Relaxed structures: Fm-3m Au(111) on Cmce BaSiN2(010)

12 cells of Au(111) on 2 of BaSiN2(010), with [10-1] along [100]; the film is strained by +0.3% and −3.7% in the plane and +2.3% along its normal. The learned potential PET-MAD placed the film on the substrate, for up to three pairs of terminations. DFT then relaxed up to 6 Å on each side of the interface, with the rest of the substrate held and the rest of the film rigid, and the same atoms of each slab alone.

The strained slab of Fm-3m Au(111) alone (Au60), relaxed in r2SCAN+rVV10:
60
Lattice="5.5994 0 0 0 15.1482 0 0 0 23.04" pbc="T T F"
Au 1.302 0.876 6.682
Au 4.102 0.876 6.682
Au 2.702 3.401 6.683
Au 5.502 3.401 6.682
Au 1.302 5.926 6.682
Au 4.102 5.926 6.682
Au 2.702 8.45 6.682
Au 5.501 8.45 6.682
Au 1.302 10.975 6.683
Au 4.101 10.975 6.682
Au 2.702 13.5 6.682
Au 5.502 13.499 6.683
Au 1.302 2.521 9.125
Au 4.102 2.521 9.125
Au 2.702 5.046 9.125
Au 5.502 5.045 9.124
Au 1.302 7.57 9.124
Au 4.102 7.57 9.124
Au 2.702 10.095 9.124
Au 5.502 10.095 9.124
Au 1.303 12.619 9.124
Au 4.102 12.619 9.125
Au 2.703 15.144 9.124
Au 5.502 15.144 9.125
Au 2.703 1.667 11.522
Au 5.503 1.667 11.522
Au 1.304 4.192 11.522
Au 4.103 4.192 11.522
Au 2.703 6.717 11.522
Au 5.503 6.717 11.522
Au 1.304 9.241 11.522
Au 4.103 9.241 11.522
Au 2.703 11.766 11.522
Au 5.503 11.766 11.522
Au 1.304 14.291 11.522
Au 4.103 14.291 11.522
Au 1.304 0.816 13.953
Au 4.104 0.816 13.953
Au 2.704 3.341 13.953
Au 5.504 3.341 13.953
Au 1.304 5.866 13.953
Au 4.104 5.866 13.953
Au 2.704 8.39 13.953
Au 5.504 8.39 13.953
Au 1.304 10.915 13.953
Au 4.104 10.915 13.953
Au 2.704 13.44 13.953
Au 5.504 13.44 13.953
Au 1.306 2.494 16.449
Au 4.105 2.494 16.449
Au 2.705 5.019 16.449
Au 5.505 5.019 16.449
Au 1.306 7.544 16.449
Au 4.105 7.544 16.449
Au 2.705 10.069 16.449
Au 5.505 10.069 16.449
Au 1.306 12.593 16.449
Au 4.105 12.593 16.449
Au 2.705 15.118 16.449
Au 5.505 15.118 16.449
